Relaxed crystal structures

NbCo2CdP3 (P4/nmm), relaxed in r2SCAN+rVV10:
{"group": "P4/nmm", "origin": 2, "cell": {"a": 3.633, "c": 15.5}, "sites": [["Nb", "2c", 0.25, 0.25, 0.1449], ["Co", "2a", 0.75, 0.25, 0], ["Co", "2c", 0.25, 0.25, 0.784], ["Cd", "2c", 0.25, 0.25, 0.4504], ["P", "2c", 0.25, 0.25, 0.9205], ["P", "4f", 0.75, 0.25, 0.2932]]}

NbCo2CdP3 (Pmm2), relaxed in r2SCAN+rVV10:
{"group": "Pmm2", "cell": {"a": 3.581, "b": 3.465, "c": 8.668}, "sites": [["Co", "1a", 0, 0, 0], ["Co", "1d", 0.5, 0.5, 0.0043], ["P", "1b", 0, 0.5, 0.1631], ["P", "1c", 0.5, 0, 0.8562], ["Nb", "1c", 0.5, 0, 0.2665], ["P", "1d", 0.5, 0.5, 0.4737], ["Cd", "1b", 0, 0.5, 0.6858]]}

NbCo2CdP3 (Pm), relaxed in r2SCAN+rVV10:
{"group": "Pm", "cell": {"a": 5.539, "b": 3.26, "c": 11.712, "beta": 81.54}, "sites": [["Co", "1a", 0.2, 0, 0], ["Co", "1b", 0.7592, 0.5, -0.002], ["P", "1a", 0.5385, 0, 0.0709], ["P", "1b", 0.0362, 0.5, 0.1081], ["Co", "1a", 0.2074, 0, 0.2111], ["Co", "1b", 0.6364, 0.5, 0.2116], ["P", "1a", 0.812, 0, 0.2976], ["P", "1b", 0.2938, 0.5, 0.3234], ["Nb", "1a", 0.0864, 0, 0.4638], ["Nb", "1b", 0.5926, 0.5, 0.4648], ["P", "1a", 0.7029, 0, 0.6068], ["P", "1b", 0.2131, 0.5, 0.6057], ["Cd", "1a", 0.6267, 0, 0.8258], ["Cd", "1b", 0.1272, 0.5, 0.8216]]}

NbCo2CdP3 (Pm), relaxed in r2SCAN+rVV10:
{"group": "Pm", "cell": {"a": 5.584, "b": 3.256, "c": 11.49, "beta": 89.22}, "sites": [["Nb", "1a", 0.25, 0, 0], ["Nb", "1b", 0.7831, 0.5, 0.0025], ["P", "1b", 0.4325, 0.5, 0.1224], ["P", "1a", 0.9276, 0, 0.1477], ["Co", "1a", 0.2979, 0, 0.2481], ["Co", "1b", 0.7267, 0.5, 0.2514], ["P", "1b", 0.0887, 0.5, 0.3267], ["P", "1a", 0.5891, 0, 0.3761], ["Co", "1a", 0.2175, 0, 0.4619], ["Co", "1b", 0.8069, 0.5, 0.4651], ["P", "1b", 0.4255, 0.5, 0.5544], ["P", "1a", 0.9196, 0, 0.5817], ["Cd", "1b", 0.4313, 0.5, 0.7893], ["Cd", "1a", 0.9207, 0, 0.7982]]}

NbCo2CdP3 (Amm2), relaxed in r2SCAN+rVV10:
{"group": "Amm2", "cell": {"a": 3.312, "b": 21.275, "c": 5.777}, "sites": [["Nb", "2a", 0, 0, 0], ["Nb", "2b", 0.5, 0, 0.4931], ["Co", "4d", 0, 0.1357, 0.9779], ["Co", "4e", 0.5, 0.13, 0.5075], ["Cd", "4d", 0, 0.2218, 0.6281], ["P", "4d", 0, 0.0847, 0.3241], ["P", "4e", 0.5, 0.0761, 0.8277], ["P", "4e", 0.5, 0.1788, 0.1761]]}

NbCo2CdP3 (Pm), relaxed in r2SCAN+rVV10:
{"group": "Pm", "cell": {"a": 5.611, "b": 3.274, "c": 54.26, "beta": 90.13}, "sites": [["Co", "1a", 0.215, 0, 0], ["Co", "1b", 0.7799, 0.5, -0.0003], ["P", "1a", 0.5766, 0, 0.0144], ["P", "1b", 0.0904, 0.5, 0.0226], ["Co", "1a", 0.3011, 0, 0.0446], ["Co", "1b", 0.7089, 0.5, 0.0448], ["P", "1a", 0.9255, 0, 0.0607], ["P", "1b", 0.4191, 0.5, 0.071], ["Co", "1a", 0.2041, 0, 0.0894], ["Co", "1b", 0.8013, 0.5, 0.0897], ["P", "1a", 0.5845, 0, 0.1069], ["P", "1b", 0.0854, 0.5, 0.1172], ["Co", "1a", 0.3034, 0, 0.1348], ["Co", "1b", 0.7055, 0.5, 0.1351], ["P", "1a", 0.924, 0, 0.1527], ["P", "1b", 0.424, 0.5, 0.163], ["Co", "1a", 0.2071, 0, 0.1806], ["Co", "1b", 0.8033, 0.5, 0.1808], ["P", "1a", 0.5866, 0, 0.1984], ["P", "1b", 0.0868, 0.5, 0.2087], ["Co", "1a", 0.3043, 0, 0.2263], ["Co", "1b", 0.7084, 0.5, 0.2266], ["P", "1a", 0.9258, 0, 0.2441], ["P", "1b", 0.4259, 0.5, 0.2544], ["Co", "1a", 0.2094, 0, 0.272], ["Co", "1b", 0.8057, 0.5, 0.2722], ["P", "1a", 0.5886, 0, 0.2898], ["P", "1b", 0.0884, 0.5, 0.3002], ["Co", "1a", 0.3071, 0, 0.3177], ["Co", "1b", 0.7089, 0.5, 0.3179], ["P", "1a", 0.9266, 0, 0.3356], ["P", "1b", 0.4284, 0.5, 0.3459], ["Co", "1a", 0.2128, 0, 0.3632], ["Co", "1b", 0.8054, 0.5, 0.3632], ["P", "1a", 0.5943, 0, 0.3826], ["P", "1b", 0.0871, 0.5, 0.3916], ["Co", "1a", 0.2911, 0, 0.4083], ["Co", "1b", 0.7288, 0.5, 0.4083], ["P", "1a", 0.9218, 0, 0.4305], ["P", "1b", 0.4232, 0.5, 0.4339], ["Nb", "1a", 0.2526, 0, 0.462], ["Nb", "1b", 0.7603, 0.5, 0.4619], ["P", "1a", 0.9213, 0, 0.4937], ["P", "1b", 0.4235, 0.5, 0.4936], ["Nb", "1a", 0.2575, 0, 0.5246], ["Nb", "1b", 0.7574, 0.5, 0.5246], ["P", "1a", 0.9237, 0, 0.5558], ["P", "1b", 0.4236, 0.5, 0.5557], ["Nb", "1a", 0.2587, 0, 0.5869], ["Nb", "1b", 0.7587, 0.5, 0.5869], ["P", "1a", 0.9248, 0, 0.6179], ["P", "1b", 0.4248, 0.5, 0.6179], ["Nb", "1a", 0.2599, 0, 0.6494], ["Nb", "1b", 0.7599, 0.5, 0.6494], ["P", "1a", 0.9258, 0, 0.6799], ["P", "1b", 0.4257, 0.5, 0.6799], ["Nb", "1a", 0.2607, 0, 0.7121], ["Nb", "1b", 0.7609, 0.5, 0.7122], ["P", "1a", 0.9251, 0, 0.7414], ["P", "1b", 0.4251, 0.5, 0.7414], ["Cd", "1a", 0.912, 0, 0.7877], ["Cd", "1b", 0.4118, 0.5, 0.7877], ["Cd", "1a", 0.5797, 0, 0.8305], ["Cd", "1b", 0.0799, 0.5, 0.8304], ["Cd", "1a", 0.249, 0, 0.8741], ["Cd", "1b", 0.7487, 0.5, 0.874], ["Cd", "1a", 0.9168, 0, 0.9179], ["Cd", "1b", 0.4189, 0.5, 0.9184], ["Cd", "1a", 0.5849, 0, 0.9625], ["Cd", "1b", 0.0857, 0.5, 0.9616]]}

CoP (P63/mmc), relaxed in r2SCAN+rVV10:
{"group": "P6_3/mmc", "cell": {"a": 3.341, "c": 4.823}, "sites": [["Co", "2a", 0, 0, 0], ["P", "2c", "1/3", "2/3", 0.25]]}

NbCo2P3 (P-6m2), relaxed in r2SCAN+rVV10:
{"group": "P-6m2", "cell": {"a": 3.341, "c": 8.082}, "sites": [["Nb", "1a", 0, 0, 0], ["Co", "2g", 0, 0, 0.3509], ["P", "2h", "1/3", "2/3", 0.2048], ["P", "1f", "2/3", "1/3", 0.5]]}

NbCo2CdP3 (Amm2), relaxed in r2SCAN+rVV10:
{"group": "Amm2", "cell": {"a": 3.266, "b": 108.375, "c": 5.644}, "sites": [["Nb", "2a", 0, 0, 0.25], ["Nb", "2b", 0.5, 0, 0.75], ["P", "4d", 0, 0.0155, 0.9166], ["P", "4e", 0.5, 0.0156, 0.4164], ["Nb", "4d", 0, 0.0311, 0.25], ["Nb", "4e", 0.5, 0.0311, 0.7501], ["P", "4d", 0, 0.0465, 0.9155], ["P", "4e", 0.5, 0.0466, 0.4176], ["Nb", "4d", 0, 0.0624, 0.2466], ["Nb", "4e", 0.5, 0.0625, 0.7541], ["P", "4e", 0.5, 0.0765, 0.4186], ["P", "4d", 0, 0.0781, 0.917], ["Co", "4d", 0, 0.0892, 0.2814], ["Co", "4e", 0.5, 0.0893, 0.7263], ["P", "4e", 0.5, 0.0976, 0.081], ["P", "4d", 0, 0.1018, 0.5891], ["Co", "4d", 0, 0.1118, 0.2093], ["Co", "4e", 0.5, 0.1118, 0.7989], ["P", "4e", 0.5, 0.1204, 0.4242], ["P", "4d", 0, 0.1254, 0.9225], ["Co", "4d", 0, 0.1343, 0.3034], ["Co", "4e", 0.5, 0.1341, 0.7065], ["P", "4e", 0.5, 0.1435, 0.0874], ["P", "4d", 0, 0.1486, 0.5813], ["Co", "4d", 0, 0.1567, 0.2049], ["Co", "4e", 0.5, 0.1564, 0.7974], ["P", "4e", 0.5, 0.1669, 0.4203], ["P", "4d", 0, 0.172, 0.9301], ["Co", "4d", 0, 0.1796, 0.2896], ["Co", "4e", 0.5, 0.1791, 0.723], ["P", "4e", 0.5, 0.1894, 0.0764], ["Cd", "4d", 0, 0.1978, 0.6007], ["Cd", "4d", 0, 0.211, 0.1095], ["Cd", "4e", 0.5, 0.2202, 0.5976], ["Cd", "4e", 0.5, 0.2342, 0.0982], ["Cd", "4d", 0, 0.243, 0.6063]]}

NbCo2CdP3 (P3m1), relaxed in r2SCAN+rVV10:
{"group": "P3m1", "cell": {"a": 3.328, "c": 115.652}, "sites": [["Co", "1a", 0, 0, 0], ["P", "1b", "1/3", "2/3", 0.009], ["Co", "1a", 0, 0, 0.0209], ["P", "1c", "2/3", "1/3", 0.031], ["Nb", "1a", 0, 0, 0.0454], ["P", "1c", "2/3", "1/3", 0.0598], ["Co", "1a", 0, 0, 0.0701], ["P", "1b", "1/3", "2/3", 0.0805], ["Co", "1a", 0, 0, 0.0909], ["P", "1c", "2/3", "1/3", 0.1012], ["Nb", "1a", 0, 0, 0.1155], ["P", "1c", "2/3", "1/3", 0.1298], ["Co", "1a", 0, 0, 0.1401], ["P", "1b", "1/3", "2/3", 0.1506], ["Co", "1a", 0, 0, 0.161], ["P", "1c", "2/3", "1/3", 0.1713], ["Nb", "1a", 0, 0, 0.1856], ["P", "1c", "2/3", "1/3", 0.1999], ["Co", "1a", 0, 0, 0.2102], ["P", "1b", "1/3", "2/3", 0.2206], ["Co", "1a", 0, 0, 0.2311], ["P", "1c", "2/3", "1/3", 0.2414], ["Nb", "1a", 0, 0, 0.2557], ["P", "1c", "2/3", "1/3", 0.27], ["Co", "1a", 0, 0, 0.2803], ["P", "1b", "1/3", "2/3", 0.2907], ["Co", "1a", 0, 0, 0.3011], ["P", "1c", "2/3", "1/3", 0.3114], ["Nb", "1a", 0, 0, 0.3258], ["P", "1c", "2/3", "1/3", 0.3401], ["Co", "1a", 0, 0, 0.3504], ["P", "1b", "1/3", "2/3", 0.3608], ["Co", "1a", 0, 0, 0.3712], ["P", "1c", "2/3", "1/3", 0.3815], ["Nb", "1a", 0, 0, 0.3958], ["P", "1c", "2/3", "1/3", 0.4101], ["Co", "1a", 0, 0, 0.4204], ["P", "1b", "1/3", "2/3", 0.4309], ["Co", "1a", 0, 0, 0.4413], ["P", "1c", "2/3", "1/3", 0.4516], ["Nb", "1a", 0, 0, 0.4659], ["P", "1c", "2/3", "1/3", 0.4802], ["Co", "1a", 0, 0, 0.4905], ["P", "1b", "1/3", "2/3", 0.5009], ["Co", "1a", 0, 0, 0.5114], ["P", "1c", "2/3", "1/3", 0.5217], ["Nb", "1a", 0, 0, 0.536], ["P", "1c", "2/3", "1/3", 0.5503], ["Co", "1a", 0, 0, 0.5606], ["P", "1b", "1/3", "2/3", 0.571], ["Co", "1a", 0, 0, 0.5815], ["P", "1c", "2/3", "1/3", 0.5917], ["Nb", "1a", 0, 0, 0.6061], ["P", "1c", "2/3", "1/3", 0.6204], ["Co", "1a", 0, 0, 0.6307], ["P", "1b", "1/3", "2/3", 0.6411], ["Co", "1a", 0, 0, 0.6516], ["P", "1c", "2/3", "1/3", 0.6619], ["Nb", "1a", 0, 0, 0.6761], ["P", "1c", "2/3", "1/3", 0.6906], ["Co", "1a", 0, 0, 0.7007], ["P", "1b", "1/3", "2/3", 0.7111], ["Co", "1a", 0, 0, 0.7215], ["P", "1c", "2/3", "1/3", 0.7316], ["Nb", "1a", 0, 0, 0.7462], ["P", "1c", "2/3", "1/3", 0.7599], ["Cd", "1c", "2/3", "1/3", 0.7816], ["Cd", "1b", "1/3", "2/3", 0.8011], ["Cd", "1a", 0, 0, 0.8211], ["Cd", "1c", "2/3", "1/3", 0.8413], ["Cd", "1b", "1/3", "2/3", 0.8615], ["Cd", "1a", 0, 0, 0.8816], ["Cd", "1c", "2/3", "1/3", 0.9018], ["Cd", "1b", "1/3", "2/3", 0.9219], ["Cd", "1a", 0, 0, 0.9422], ["Cd", "1c", "2/3", "1/3", 0.9626], ["Cd", "1b", "1/3", "2/3", 0.9828]]}

NbCo2CdP3 (P21/m), relaxed in r2SCAN+rVV10:
{"group": "P2_1/m", "cell": {"a": 5.624, "b": 3.353, "c": 22.092, "beta": 97.68}, "sites": [["Nb", "2e", 0.0352, 0.25, 0.0663], ["Nb", "2e", 0.8947, 0.25, 0.802], ["Co", "2e", 0.1871, 0.25, 0.309], ["Co", "2e", 0.1776, 0.25, 0.6945], ["Co", "2e", 0.3951, 0.25, 0.7987], ["Co", "2e", 0.5347, 0.25, 0.0655], ["Cd", "2e", 0.6618, 0.25, 0.388], ["Cd", "2e", 0.738, 0.25, 0.5127], ["P", "2e", 0.2411, 0.25, 0.8885], ["P", "2e", 0.3827, 0.25, 0.1544], ["P", "2e", 0.5715, 0.25, 0.7099], ["P", "2e", 0.6953, 0.25, 0.9777], ["P", "2e", 0.8418, 0.25, 0.2427], ["P", "2e", 0.8673, 0.25, 0.6277]]}

NbCoP2 (P-3m1), relaxed in r2SCAN+rVV10:
{"group": "P-3m1", "cell": {"a": 3.342, "c": 5.667}, "sites": [["Nb", "1a", 0, 0, 0], ["Co", "1b", 0, 0, 0.5], ["P", "2d", "1/3", "2/3", 0.2952]]}
